Relaxed structures from a DFT study of an O vacancy near the interface of Al2O3 on As-terminated In0.5Ga0.5As(001)

They can include metastable forms and reference structures, such as a clean host or a free molecule. Learned potentials proposed many of the starting structures, and made any amorphous part.

A periodic cell (Al58As56Ga24H4In24O80, charge +1, net moment 1 μB), relaxed in HSE06:
246
Lattice="11.849 0 0 0 11.7451 0 -0.5169 -0.4714 31.2563" pbc="T T T"
As 0.881 0.69 0.217
As 7.948 2.071 0.244
As 4.221 4.714 0.225
As 10.632 4.772 0.307
As 0.64 6.466 0.316
As 8.078 7.759 0.282
H 5.338 5.712 0.477
As 3.386 9.255 0.59
As 9.597 9.679 0.652
In 11.782 2.738 1.553
In 5.705 8.712 1.592
Ga 2.601 11.395 1.596
In 5.679 2.917 1.718
Ga 8.511 -0.014 1.757
Ga 2.588 5.711 1.809
Ga 9.006 5.874 1.809
In 11.709 8.513 1.82
As 4.074 1.249 2.995
As 10.079 1.367 3.105
As 7.381 4.379 3.099
As 1.4 4.119 3.249
As 4.142 7.152 3.173
As 7.223 10.153 3.193
As 1.351 10.067 3.285
As 10.126 7.238 3.462
Ga 2.819 2.704 4.644
Ga 8.683 2.81 4.582
In 5.634 11.642 4.644
In 5.703 5.692 4.672
Ga 2.786 8.61 4.678
Ga 8.642 8.711 4.738
In 11.576 11.585 4.656
In 11.706 5.621 4.76
As 1.4 1.274 6.108
As 7.304 1.341 6.073
As 4.154 4.177 6.139
As 7.268 7.204 6.144
As 4.112 10.127 6.14
As 10.021 4.211 6.156
As 1.428 7.159 6.165
As 10.024 10.149 6.182
Ga 8.656 -0.112 7.593
In 5.749 2.757 7.638
In 11.667 2.756 7.596
Ga 2.783 5.678 7.594
Ga 8.663 5.735 7.596
In 11.651 8.64 7.614
In 5.709 8.682 7.639
Ga 2.748 11.574 7.618
As 4.135 1.291 9.097
As 10.051 1.311 9.062
As 1.395 4.25 9.068
As 7.31 4.277 9.09
As 4.123 7.159 9.063
As 10.032 7.189 9.084
As 1.39 10.114 9.095
As 7.317 10.165 9.084
In 11.643 -0.145 10.549
Ga 2.772 2.794 10.533
Ga 8.711 2.807 10.512
In 11.619 5.696 10.543
Ga 2.758 8.608 10.537
In 5.743 -0.145 10.602
In 5.693 5.725 10.575
Ga 8.683 8.697 10.556
As 1.372 1.373 11.993
As 7.351 1.399 12.019
As 10.069 4.2 12.045
As 1.352 7.162 12.01
As 7.287 7.22 12.01
As 4.17 10.043 11.995
As 10.073 10.153 12.048
As 4.119 4.236 12.064
Ga 2.785 -0.158 13.309
Ga 8.652 5.71 13.398
Ga 8.752 -0.024 13.475
Ga 2.669 5.673 13.492
In -0.189 8.654 13.517
In -0.169 2.791 13.597
In 5.787 2.837 13.558
In 5.738 8.636 13.598
As 4.129 1.253 14.805
As 1.424 10.252 14.836
As 9.968 7.134 14.876
As 7.397 10.271 14.889
As 4.002 7.12 14.959
As 10.131 1.338 15.14
As 7.312 4.421 15.061
As 1.376 4.25 15.15
Ga 8.783 8.786 16.299
Ga 2.841 8.867 16.302
In 5.623 -0.197 16.366
Ga 2.763 2.528 16.423
Ga 8.706 2.929 16.451
In 11.525 5.795 16.49
In -0.092 -0.222 16.618
In 5.522 5.722 16.583
As 0.727 7.993 17.509
As 6.573 7.988 17.503
H 8.432 0.331 17.736
As 2.114 0.59 17.812
As 7.327 1.372 17.757
As 4.561 3.504 17.783
As 10.626 9.481 17.916
As 4.686 9.619 17.887
As 10.018 4.519 18.277
H 1.04 7.691 18.96
Al 3.01 3.997 19.447
O 9.619 -0.185 19.759
O 1.422 4.714 19.8
O 6.91 5.915 19.817
Al -0.154 3.809 19.94
Al 6.945 7.874 19.883
O 0.013 2.021 20.029
Al 8.662 5.736 19.969
Al 1.579 1.095 20.103
Al 7.488 1.779 20.171
O 6.96 9.646 20.185
O 4.517 0.401 20.327
O 8.784 7.514 20.401
Al 10.41 1.105 20.516
O 9.148 2.386 20.546
Al 8.34 10.712 20.505
O 3.843 5.197 20.576
Al 5.627 10.857 20.569
Al 4.526 2.024 20.722
O 2.75 2.554 20.705
O 6.131 2.839 20.705
O 7.127 0.204 20.924
Al 5.51 5.763 20.857
Al 2.163 5.871 21.07
O 5.487 7.53 21.065
O 1.161 -0.07 21.322
O 2.648 7.584 21.351
O 8.764 4.998 21.613
Al 9.846 8.292 21.64
O 11.191 3.914 21.698
O 0.406 6.41 21.654
O -0.299 8.945 21.791
Al 4.185 8.347 21.94
O 9.142 9.919 21.877
Al 9.346 3.369 22.04
O 4.743 10.067 21.994
O 10.516 0.788 22.297
Al 1.094 7.914 22.3
O 6.261 5.164 22.405
Al 0.609 10.457 22.37
O 4.445 2.687 22.495
Al 6.199 3.361 22.454
O 2.044 4.823 22.544
O 7.811 2.596 22.668
Al 2.738 3.225 22.67
Al 0.255 5.046 22.754
Al 7.938 5.947 22.905
O 9.325 7.196 22.976
O 1.867 9.407 23.06
Al 9.732 10.903 23.217
Al 11.434 1.924 23.316
O 1.262 2.505 23.308
Al 4.822 11.018 23.551
O 5.912 0.771 23.73
O 10.086 3.025 23.712
O 4.119 7.769 23.666
O 11.398 10.765 23.832
O 8.468 0.054 24.022
Al 7.483 1.517 24.022
O 3.553 0.528 24.108
O 7.117 7.131 24.187
O 6.12 3.177 24.31
Al 4.656 1.957 24.409
O 8.308 4.916 24.396
O 6.126 10.034 24.373
O -0.355 5.132 24.488
Al 2.661 8.653 24.48
O 9.062 9.48 24.515
O 3.234 3.308 24.618
Al 8.85 7.758 24.594
Al 5.427 7.234 24.726
Al 9.9 4.289 24.934
O 3.775 9.999 24.858
Al 7.713 10.468 24.942
O 0.028 1.451 24.985
Al 6.676 4.647 25.091
Al 1.594 2.397 25.181
O 5.133 5.535 25.22
Al -0.112 -0.22 25.388
Al 3.04 -0.264 25.671
O 7.919 1.695 25.815
Al 3.662 4.634 25.777
O 2.423 5.851 25.831
Al 0.732 5.356 25.915
O 1.365 10.785 25.931
O 9.591 7.063 25.968
Al 5.333 9.865 25.999
O 1.971 8.367 26.072
O 4.985 1.915 26.228
O 2.488 1.329 26.273
O 5.281 8.098 26.281
O 0.991 3.641 26.366
O 10.383 0.126 26.516
O 9.844 3.496 26.502
Al 9.524 1.719 26.648
O 7.126 10.22 26.585
O 6.792 4.109 26.736
Al 6.568 2.338 26.766
O 4.411 11.101 26.894
O 0.449 6.421 27.32
Al 2.21 7.074 27.306
O 11.092 9.287 27.311
Al 1.079 9.565 27.271
O 3.61 3.828 27.378
Al 10.078 7.831 27.438
Al 3.574 2.02 27.509
Al 5.183 7.589 28.015
Al 10.676 10.91 28.026
O 3.793 6.489 28.137
Al 1.11 3.482 28.191
Al 7.723 10.01 28.24
Al 6.729 4.852 28.33
O 8.503 8.422 28.268
O 9.406 1.921 28.422
O 6.934 2.022 28.423
O 6.582 6.597 28.409
O 0.533 11.095 28.376
Al 9.671 3.703 28.462
O 1.921 8.516 28.472
O 1.926 1.999 28.642
O 11.354 4.092 28.659
O 9.067 11.101 28.706
Al 4.792 11.234 28.655
O 8.403 4.894 28.81
O 10.239 6.74 28.835
O 4.754 9.124 28.763
O 4.517 1.337 28.878
O 1.807 4.944 28.906
Al 3.616 4.83 28.953
O 6.58 11.14 29.003
Al -0.007 5.812 29.053
Al 8.011 0.798 29.236
O 5.426 4.091 29.2
Al 8.399 6.796 29.209
O 3.071 11.033 29.262
Al 1.615 0.375 29.414
Al 3.121 9.265 29.566
Al 5.706 2.36 29.716
H 9.474 9.437 30.473

A periodic cell (Al58As56Ga24H4In24O80, charge +2), relaxed in HSE06:
246
Lattice="11.849 0 0 0 11.7451 0 -0.5169 -0.4714 31.2563" pbc="T T T"
As 0.855 0.633 0.195
As 4.199 4.706 0.208
As 7.922 2.082 0.264
As 0.621 6.448 0.296
As 8.032 7.786 0.281
As 10.647 4.71 0.48
H 5.316 5.701 0.474
As 3.34 9.195 0.535
As 9.573 9.684 0.663
In -0.013 2.62 1.636
In 5.645 8.709 1.608
Ga 2.57 11.328 1.583
In 5.631 2.901 1.723
Ga 8.488 -0.02 1.773
Ga 2.575 5.689 1.802
Ga 8.886 5.907 1.812
In 11.672 8.483 1.824
As 4.035 1.213 2.982
As 10.051 1.339 3.136
As 7.337 4.36 3.103
As 4.108 7.135 3.183
As 7.187 10.144 3.191
As 1.395 4.112 3.264
As 1.32 10.033 3.287
As 10.09 7.205 3.457
Ga 8.659 2.803 4.598
In 5.601 11.631 4.649
Ga 2.803 2.675 4.654
In 5.672 5.68 4.686
Ga 2.757 8.589 4.691
Ga 8.609 8.691 4.736
In 11.557 11.552 4.677
In 11.676 5.6 4.772
As 1.377 1.254 6.115
As 7.277 1.327 6.072
As 4.132 4.154 6.145
As 7.241 7.19 6.15
As 4.085 10.111 6.143
As 9.996 4.195 6.168
As 1.398 7.138 6.171
As 9.995 10.119 6.186
In 5.729 2.741 7.648
In 11.645 2.738 7.606
Ga 2.757 5.656 7.599
Ga 8.638 5.723 7.605
In 11.625 8.619 7.625
In 5.683 8.669 7.647
Ga 2.727 11.556 7.627
Ga 8.631 11.614 7.593
As 4.115 1.273 9.101
As 10.026 1.292 9.063
As 1.373 4.232 9.075
As 7.29 4.263 9.095
As 4.098 7.14 9.063
As 10.008 7.171 9.093
As 1.368 10.095 9.098
As 7.294 10.151 9.088
In 11.624 -0.16 10.549
Ga 2.755 2.778 10.537
Ga 8.69 2.792 10.516
Ga 2.736 8.59 10.541
In 5.723 -0.159 10.609
In 5.672 5.712 10.577
In 11.6 5.681 10.551
Ga 8.661 8.685 10.56
As 1.357 1.353 11.993
As 7.328 1.388 12.025
As 10.053 4.181 12.048
As 1.334 7.149 12.02
As 7.265 7.208 12.01
As 4.149 10.024 11.998
As 10.056 10.139 12.048
As 4.102 4.224 12.067
Ga 2.767 -0.177 13.312
Ga 8.634 5.698 13.389
Ga 8.739 -0.034 13.469
Ga 2.656 5.659 13.497
In -0.204 8.649 13.522
In -0.175 2.776 13.595
In 5.764 2.826 13.566
In 5.718 8.621 13.601
As 4.104 1.236 14.814
As 9.951 7.123 14.868
As 1.409 10.245 14.856
As 7.384 10.26 14.881
As 3.983 7.109 14.973
As 10.128 1.319 15.134
As 7.299 4.412 15.056
As 1.378 4.223 15.155
Ga 8.769 8.777 16.287
Ga 2.827 8.86 16.319
In 5.623 -0.201 16.357
Ga 8.709 2.919 16.423
Ga 2.748 2.492 16.45
In 11.521 5.777 16.457
In -0.106 -0.231 16.637
In 5.512 5.705 16.584
As 0.703 7.976 17.51
As 6.548 7.991 17.481
H 8.434 0.326 17.719
As 7.333 1.37 17.739
As 4.575 3.46 17.781
As 2.094 0.564 17.875
As 10.605 9.465 17.913
As 4.678 9.632 17.898
As 10.05 4.481 18.245
H 0.998 7.633 18.965
Al 3.042 3.997 19.438
O 9.615 -0.192 19.73
O 1.472 4.734 19.832
O 6.945 5.915 19.754
Al 6.969 7.882 19.838
Al -0.104 3.796 19.902
Al 8.694 5.742 19.915
Al 7.507 1.786 20.145
O 0.065 1.99 20.121
Al 1.646 1.066 20.204
O 6.959 9.652 20.158
O 8.799 7.529 20.338
O 4.491 0.421 20.355
Al 10.422 1.079 20.497
O 9.178 2.366 20.534
O 3.914 5.221 20.51
Al 8.326 10.729 20.483
Al 5.611 10.865 20.513
Al 4.567 2.05 20.725
O 6.172 2.86 20.699
O 2.785 2.576 20.762
Al 5.577 5.75 20.819
O 7.11 0.216 20.889
Al 2.285 5.881 21.077
O 5.556 7.519 21.068
O 2.72 7.657 21.2
O 1.3 -0.07 21.508
O 11.204 4.037 21.585
O 8.768 5.027 21.563
Al 9.795 8.329 21.591
O -0.329 9.016 21.612
O 0.576 6.414 21.841
Al 1.104 8.034 21.874
Al 4.258 8.356 21.9
O 9.107 9.941 21.871
Al 9.385 3.414 21.97
O 4.751 10.081 21.983
O 10.596 0.672 22.262
O 6.291 5.171 22.382
O 4.514 2.701 22.514
Al 6.255 3.373 22.458
Al 0.545 10.466 22.453
O 2.285 4.919 22.569
O 7.859 2.621 22.669
Al 2.82 3.267 22.68
Al 0.44 4.856 22.766
Al 7.958 5.952 22.877
O 9.293 7.252 22.94
O 1.681 9.17 23.116
Al -0.35 1.89 23.214
O 1.15 2.881 23.245
Al 9.696 10.887 23.241
Al 4.859 11.07 23.531
O 10.174 3.003 23.561
O 4.078 7.771 23.634
O 5.966 0.797 23.77
O 11.341 10.667 23.901
O 8.495 0.107 24.051
O 3.579 0.577 24.099
Al 7.536 1.59 24.077
O 7.099 7.104 24.188
O 6.186 3.202 24.334
O 8.367 4.924 24.347
Al 4.71 1.98 24.427
O -0.281 5.142 24.44
O 6.12 10.053 24.365
Al 2.712 8.714 24.486
O 9.001 9.513 24.49
O 3.244 3.288 24.614
Al 8.813 7.79 24.573
Al 5.406 7.219 24.702
O 0.279 1.319 24.756
Al 9.978 4.247 24.803
O 3.771 10.052 24.813
Al 7.69 10.534 24.948
Al 6.744 4.692 25.109
Al 1.625 2.425 25.194
O 5.141 5.525 25.207
Al -0.099 -0.22 25.403
Al 3.051 -0.225 25.668
Al 3.669 4.639 25.768
O 2.384 5.814 25.785
O 7.955 1.725 25.89
Al 0.692 5.286 25.939
O 1.392 10.775 25.924
O 9.56 7.15 25.958
O 1.915 8.314 25.974
Al 5.341 9.876 25.995
O 5.008 1.948 26.243
O 5.24 8.105 26.241
O 2.503 1.344 26.292
O 10.052 3.443 26.281
O 0.99 3.594 26.406
O 10.499 0.31 26.575
O 7.107 10.237 26.585
Al 9.557 1.893 26.793
Al 6.591 2.385 26.788
O 6.852 4.157 26.76
O 4.408 11.105 26.882
Al 2.192 7.057 27.247
Al 1.057 9.569 27.246
O 0.437 6.402 27.305
O 11.061 9.344 27.281
O 3.619 3.842 27.363
Al 10.028 7.888 27.438
Al 3.576 2.047 27.519
Al 5.183 7.575 27.982
Al 10.692 10.98 28.025
O 3.777 6.484 28.088
Al 1.03 3.453 28.24
Al 7.713 10.05 28.24
O 8.48 8.464 28.299
O 6.914 2.052 28.45
Al 6.76 4.848 28.376
O 6.597 6.601 28.378
O 1.944 8.519 28.392
O 0.558 11.077 28.382
O 9.393 2.031 28.591
Al 4.791 11.257 28.648
O 1.908 1.997 28.667
O 11.283 4.081 28.743
O 4.767 9.11 28.732
O 9.058 11.163 28.661
O 10.215 6.777 28.823
O 4.501 1.35 28.885
Al 3.589 4.834 28.927
O 1.776 4.927 28.888
O 8.367 4.9 29.043
Al -0.049 5.813 29.012
O 6.57 11.164 29.013
O 5.404 4.11 29.198
Al 8.378 6.822 29.231
Al 7.992 0.829 29.258
Al 9.656 3.675 29.338
O 3.089 11.025 29.268
Al 1.632 0.364 29.417
Al 3.133 9.25 29.523
Al 5.678 2.385 29.731
H 9.444 9.445 30.481

A periodic cell (Al116As112Ga48H8In48O161, charge +1, net moment 1 μB), relaxed in HSE06:
493
Lattice="11.849 11.7451 0 -11.849 11.7451 0 -0.5169 -0.4714 31.2563" pbc="T T T"
As 4.245 4.746 0.234
As 0.925 12.481 0.199
As -3.898 13.8 0.239
As 7.94 13.812 0.247
As 4.145 16.464 0.198
As -1.202 4.803 0.334
As 0.665 6.488 0.326
As -3.738 7.76 0.3
As -10.947 12.431 0.255
As -3.74 19.469 0.27
As -1.202 16.573 0.386
H 5.247 17.495 0.388
H 5.36 5.752 0.473
As 0.663 18.241 0.497
As -8.418 9.315 0.646
As 3.431 9.32 0.574
As 9.596 9.676 0.645
As -2.226 9.692 0.657
In 5.756 8.709 1.542
In -0.052 2.753 1.553
In -6.095 8.726 1.585
Ga 2.637 11.441 1.589
Ga -9.2 11.453 1.631
In -0.054 14.494 1.556
In -6.133 14.701 1.699
In 5.711 14.677 1.679
Ga 2.609 5.734 1.82
Ga -2.817 5.891 1.846
In -0.11 8.535 1.822
Ga -3.322 11.744 1.756
Ga 8.523 11.734 1.759
Ga 2.623 17.456 1.904
Ga -2.849 17.661 1.865
In -0.16 20.347 1.891
As -7.729 13.048 3.012
As 4.101 13.04 2.996
As -4.468 4.396 3.103
As -1.761 13.13 3.112
As 10.086 13.131 3.106
As -4.456 16.137 3.127
As 4.162 7.193 3.162
As -4.602 10.168 3.206
As 7.228 10.159 3.192
As 4.182 18.924 3.197
As 1.424 4.131 3.251
As 1.377 10.101 3.274
As 1.412 15.848 3.287
As 1.388 21.858 3.318
As -1.694 7.274 3.48
As -1.714 19.02 3.511
In -6.194 11.661 4.645
In 5.649 11.662 4.632
Ga -3.151 14.568 4.604
Ga 8.688 14.566 4.589
In 5.706 5.724 4.669
Ga 2.799 8.636 4.677
In -0.259 11.599 4.651
In 11.585 11.616 4.667
Ga -9.006 14.477 4.663
Ga 2.844 14.454 4.679
In 5.724 17.451 4.692
Ga 2.799 20.369 4.701
In -0.123 5.635 4.753
Ga -3.188 8.734 4.756
Ga 8.638 8.744 4.765
In -0.131 17.38 4.769
As -7.72 10.153 6.147
As 4.123 10.156 6.139
As -10.43 13.037 6.117
As 1.414 13.017 6.121
As -4.531 13.093 6.087
As 7.313 13.093 6.079
As -1.817 4.234 6.153
As 4.171 4.211 6.152
As -4.559 7.215 6.158
As 1.445 7.172 6.165
As 7.274 7.216 6.158
As -1.807 10.175 6.196
As 10.034 10.181 6.198
As 4.172 15.943 6.16
As -1.816 15.976 6.171
As 1.442 18.91 6.181
In -0.173 2.775 7.59
Ga -3.17 5.747 7.613
Ga 2.792 5.698 7.61
In -6.127 8.696 7.638
In -0.184 8.651 7.61
In 5.712 8.701 7.637
Ga -9.089 11.59 7.635
Ga -3.179 11.647 7.615
Ga 2.76 11.581 7.641
Ga 8.666 11.652 7.614
In -6.089 14.52 7.639
In -0.168 14.51 7.596
In 5.763 14.511 7.646
Ga 2.794 17.435 7.618
Ga -3.179 17.495 7.615
In -0.19 20.401 7.612
As -4.524 4.282 9.1
As 1.402 4.258 9.072
As -1.802 7.208 9.092
As 4.132 7.182 9.071
As -10.449 10.12 9.101
As 1.4 10.114 9.107
As -4.521 10.169 9.093
As 7.324 10.172 9.09
As -7.703 13.058 9.104
As -1.784 13.076 9.074
As 4.145 13.052 9.109
As 10.064 13.082 9.068
As -4.528 16.028 9.103
As 1.404 15.996 9.078
As 4.137 18.925 9.071
As -1.807 18.954 9.092
In -0.199 -0.134 10.546
Ga -3.127 2.818 10.533
Ga 2.776 2.806 10.547
In -0.223 5.703 10.544
Ga -3.129 14.561 10.533
In -0.225 17.448 10.543
In 5.697 5.737 10.575
Ga 2.766 8.615 10.557
Ga -3.157 8.705 10.572
Ga 8.689 8.709 10.57
In -6.099 11.609 10.6
In -0.197 11.606 10.552
In 5.751 11.607 10.604
Ga 2.779 14.547 10.553
In 5.702 17.479 10.575
Ga 2.768 20.364 10.552
As -4.553 7.221 12.017
As 1.36 7.16 12.016
As -7.673 10.059 12.002
As 4.178 10.056 12.003
As -10.472 13.122 11.997
As -4.492 13.141 12.025
As 1.378 13.119 12.002
As 7.361 13.142 12.023
As 1.362 18.907 12.011
As -4.555 18.969 12.014
As -1.771 4.216 12.055
As 4.122 4.253 12.068
As -1.772 10.167 12.056
As 10.077 10.17 12.051
As -1.771 15.96 12.055
As 4.129 15.996 12.069
Ga -9.062 11.596 13.324
Ga 2.791 11.592 13.325
Ga -3.194 5.714 13.418
Ga -3.197 17.46 13.413
Ga 2.671 5.676 13.51
In -0.187 8.655 13.51
Ga -3.094 11.726 13.496
Ga 8.757 11.728 13.494
Ga 2.675 17.421 13.505
In -0.184 20.405 13.504
In -0.165 2.795 13.602
In -6.105 8.643 13.594
In 5.746 8.643 13.596
In -0.166 14.538 13.604
In -6.063 14.584 13.551
In 5.796 14.584 13.553
As -10.428 10.249 14.836
As 1.423 10.244 14.834
As -7.715 13.007 14.811
As 4.147 13.001 14.806
As -1.876 7.147 14.881
As -4.452 10.267 14.899
As 7.402 10.268 14.898
As -1.873 18.894 14.87
As 4.008 7.136 14.956
As 4.008 18.879 14.955
As -1.71 1.343 15.148
As -4.537 4.416 15.065
As -1.715 13.088 15.149
As -4.545 16.162 15.057
As 1.381 4.247 15.156
As 1.389 15.988 15.151
Ga -3.069 8.783 16.316
Ga 8.787 8.782 16.309
Ga -9.008 8.87 16.306
Ga 2.843 8.871 16.31
In -6.229 11.548 16.372
In 5.631 11.55 16.378
Ga -9.078 14.278 16.438
Ga 2.786 14.272 16.429
Ga -3.138 2.933 16.467
In -0.326 5.795 16.495
Ga -3.147 14.683 16.46
In -0.319 17.542 16.478
In 5.517 5.726 16.575
In -11.938 11.521 16.624
In -0.085 11.519 16.617
In 5.519 17.47 16.578
As -5.279 7.985 17.516
As 0.732 7.993 17.512
As 6.577 7.984 17.509
As 0.73 19.738 17.511
H -3.428 12.085 17.736
H 8.443 12.076 17.739
As -9.737 12.334 17.814
As 2.13 12.318 17.791
As -4.535 13.122 17.756
As 7.336 13.112 17.768
As -7.285 15.267 17.784
As 4.582 15.255 17.777
As -1.213 9.477 17.924
As -7.162 9.61 17.884
As 4.696 9.608 17.887
As -1.216 21.22 17.923
As -1.849 16.262 18.245
As -1.839 4.522 18.286
H 1.044 7.69 18.963
H 1.041 19.436 18.962
Al 3.011 15.719 19.437
Al 3.009 3.984 19.458
O -2.251 11.53 19.741
O 1.42 4.701 19.808
O -4.967 5.914 19.832
O 9.62 11.544 19.766
O 1.412 16.426 19.751
O -4.94 17.653 19.816
Al -0.161 3.802 19.947
Al -4.937 7.861 19.905
Al 6.949 7.862 19.89
Al -0.159 15.505 19.86
O 0.008 2.014 20.035
Al -3.213 5.726 19.978
O 0 13.718 19.965
Al -3.187 17.473 19.969
Al -10.282 12.825 20.107
Al 1.578 12.815 20.078
O -4.908 9.632 20.192
O 6.964 9.634 20.191
Al -4.388 13.509 20.174
Al 7.494 13.506 20.188
O -7.344 12.126 20.327
O 4.532 12.127 20.316
O -3.083 7.502 20.407
O -3.057 19.249 20.398
Al -1.432 1.083 20.531
O -2.695 2.369 20.548
Al -3.527 10.695 20.506
Al 8.347 10.696 20.521
Al -1.455 12.824 20.49
O -2.723 14.103 20.523
O 3.841 5.183 20.587
Al -6.238 10.838 20.594
Al 5.637 10.843 20.588
O 3.825 16.93 20.559
Al 4.525 13.748 20.726
O -9.105 14.281 20.709
O 2.753 14.27 20.669
O -5.746 14.567 20.712
O 6.132 14.562 20.706
Al -7.341 13.739 20.756
Al -6.37 5.765 20.877
Al 5.508 5.752 20.86
O -4.736 11.934 20.927
O 7.135 11.932 20.942
Al 2.134 17.608 21.035
Al 2.162 5.853 21.084
O -6.395 7.529 21.087
O 5.487 7.52 21.07
O 1.16 11.644 21.291
O -10.721 11.657 21.314
O 2.649 7.567 21.362
O 2.633 19.287 21.399
O -3.103 4.98 21.614
Al -2.015 8.274 21.645
O -0.688 15.608 21.597
O -3.087 16.728 21.604
O 0.391 18.151 21.591
O -0.672 3.921 21.694
O 0.409 6.396 21.665
Al -1.999 20.017 21.658
O -0.307 8.925 21.79
O -2.716 9.902 21.87
O 9.143 9.9 21.888
O -0.303 20.655 21.853
Al -2.501 3.354 22.041
Al -7.707 8.336 21.998
Al 4.186 8.334 21.952
O -7.118 10.053 22.003
O 4.745 10.056 22.004
Al -2.513 15.089 22.015
O -1.347 0.769 22.31
Al 1.091 7.901 22.308
O -1.337 12.51 22.27
O -5.6 5.148 22.41
Al -11.2 10.417 22.384
Al 0.603 10.443 22.355
O -5.59 16.894 22.403
Al 1.085 19.612 22.383
O -7.42 14.413 22.512
O 4.439 14.42 22.482
Al -5.663 15.094 22.462
Al 6.198 15.089 22.453
O 1.998 16.53 22.49
O 2.035 4.798 22.555
Al 0.201 16.749 22.62
Al 2.723 3.202 22.702
O -4.051 14.321 22.652
O 7.812 14.32 22.666
Al 2.729 14.958 22.679
Al 0.247 5.031 22.762
Al -3.922 5.928 22.913
Al -3.91 17.664 22.912
O -2.539 7.18 22.982
O -9.919 9.408 23.037
O -2.558 18.932 22.982
O 1.862 9.399 23.057
Al -2.124 10.883 23.21
Al 9.741 10.875 23.232
O 1.245 2.475 23.329
Al -0.422 13.644 23.297
O 1.262 14.197 23.277
Al -0.424 1.874 23.35
Al -7.059 10.985 23.565
Al 4.825 11.01 23.565
O -1.757 3.002 23.712
O -7.74 7.736 23.703
O 4.114 7.759 23.677
O -5.953 12.496 23.735
O -1.75 14.769 23.672
O -0.454 10.752 23.817
O 5.909 12.509 23.751
O -0.437 22.496 23.837
O -3.386 11.788 24.005
O 8.474 11.779 24.035
Al -4.379 13.246 24.01
Al 7.485 13.244 24.027
O -8.314 12.26 24.117
O 3.558 12.273 24.103
O 1.245 19.041 24.076
O -4.744 7.092 24.207
O 7.102 7.09 24.217
O -5.733 14.909 24.314
O 6.126 14.91 24.308
O -0.397 16.926 24.304
O -3.538 4.892 24.397
O -5.723 10.018 24.365
O 6.127 10.019 24.378
Al -7.203 13.678 24.422
Al 4.645 13.713 24.415
O -3.531 16.627 24.383
O -0.357 5.116 24.501
Al 2.659 8.656 24.482
O -2.796 9.468 24.503
O 9.055 9.452 24.533
O 3.22 3.287 24.634
Al -3.017 7.745 24.601
Al -9.266 8.564 24.552
O 3.238 15.063 24.587
Al -3.026 19.476 24.616
Al 5.413 7.213 24.749
Al -6.443 7.204 24.758
O -8.08 9.969 24.843
Al -1.949 4.264 24.93
O 3.77 10 24.863
Al -4.144 10.462 24.934
Al -1.884 16.063 24.895
O 0.015 1.416 25.022
Al 7.713 10.452 24.962
O -0.01 13.189 24.972
Al -5.181 4.644 25.091
Al -5.158 16.382 25.098
Al 1.583 2.363 25.204
O 5.13 5.509 25.234
Al 1.548 14.177 25.17
O 5.119 17.248 25.242
Al 0.832 17.822 25.309
Al -11.966 11.476 25.415
Al -0.117 11.519 25.37
Al -8.82 11.434 25.674
Al 3.035 11.499 25.663
Al 3.661 4.611 25.791
O 2.428 5.838 25.841
O -3.934 13.427 25.796
O 7.901 13.425 25.825
Al 3.608 16.375 25.782
Al 0.739 5.339 25.926
O 1.363 10.786 25.917
O 2.493 17.663 25.923
O -2.269 18.715 25.944
O -2.259 7.073 25.979
Al -6.533 9.843 25.979
Al 5.331 9.864 26.009
O -10.488 10.748 25.954
O 1.959 8.365 26.068
O -6.871 13.652 26.237
O 4.946 13.733 26.244
O 1 15.464 26.21
O -6.509 8.088 26.304
O 5.263 8.093 26.29
O -9.366 13.039 26.286
O 2.466 13.088 26.256
O 2.232 20.183 26.308
O 0.986 3.622 26.38
O -1.986 15.228 26.448
O -2.006 3.462 26.493
O -1.491 11.842 26.482
O 10.351 11.817 26.511
Al -2.336 1.673 26.648
O -4.717 10.228 26.578
O 7.101 10.237 26.597
Al -2.316 13.451 26.593
O -5.043 15.835 26.742
O 6.808 15.864 26.741
Al -5.28 14.07 26.753
Al 6.552 14.098 26.765
O -7.433 11.083 26.888
O 4.415 11.133 26.873
O 0.309 18.445 26.89
Al -1.248 19.276 27.228
O -0.71 20.98 27.248
O 0.464 6.406 27.334
Al 2.211 7.085 27.307
O -0.75 9.294 27.326
Al 1.079 9.583 27.263
Al 1.136 21.28 27.341
O 3.603 3.804 27.395
Al -1.769 7.841 27.446
O 3.519 15.624 27.425
Al -8.282 13.732 27.518
Al 3.507 13.816 27.514
Al 2.152 18.722 27.459
Al -6.648 7.611 28.033
Al 5.187 7.588 28.03
Al 10.628 10.8 27.997
Al -1.179 10.927 28.008
Al 1.117 15.421 27.951
Al 1.097 3.459 28.207
O 3.777 6.491 28.153
Al -4.123 10.019 28.229
O 3.844 18.265 28.235
Al -5.12 4.865 28.333
O -3.333 8.435 28.281
Al 7.678 10.007 28.267
O 0.519 11.158 28.348
Al -2.145 15.464 28.316
Al -5.094 16.576 28.343
O -2.472 1.918 28.414
Al -2.192 3.694 28.408
O -5.239 6.614 28.433
O 6.554 6.557 28.413
O 8.368 8.449 28.386
O -11.377 11.057 28.404
O -4.927 13.741 28.411
O -2.447 13.683 28.367
O 6.907 13.791 28.428
O 1.914 8.541 28.468
O 1.898 1.969 28.649
Al 4.771 11.289 28.631
O 1.872 13.899 28.596
O 1.788 20.165 28.648
O -0.514 4.083 28.663
O 4.738 9.143 28.744
O -2.78 11.113 28.705
O 9.042 11.103 28.705
Al -7.079 11.171 28.654
O -0.479 15.855 28.666
O -3.388 16.661 28.748
O 1.693 17.044 28.687
O -3.441 4.887 28.812
O -1.605 6.741 28.837
O -7.126 9.133 28.789
O -1.504 18.498 28.821
O 1.799 4.909 28.936
O -7.353 13.038 28.894
O 4.47 13.129 28.874
Al 3.614 4.822 28.952
O -5.276 11.12 29.006
O 6.549 11.193 28.998
Al 3.608 16.638 28.968
Al -0.008 5.798 29.058
Al -3.409 18.596 29.109
Al -3.445 6.796 29.207
O -8.839 10.986 29.216
O 3.037 11.087 29.21
Al 7.986 12.544 29.215
Al -3.828 12.55 29.213
O -6.408 15.802 29.204
O 5.41 15.865 29.204
Al 1.594 12.232 29.35
Al -0.079 17.48 29.347
Al -10.277 12.088 29.404
Al 3.112 9.32 29.54
Al -8.775 9.226 29.594
Al -6.152 14.067 29.699
Al 5.677 14.131 29.703
H -2.367 9.454 30.474
H -2.355 21.162 30.471
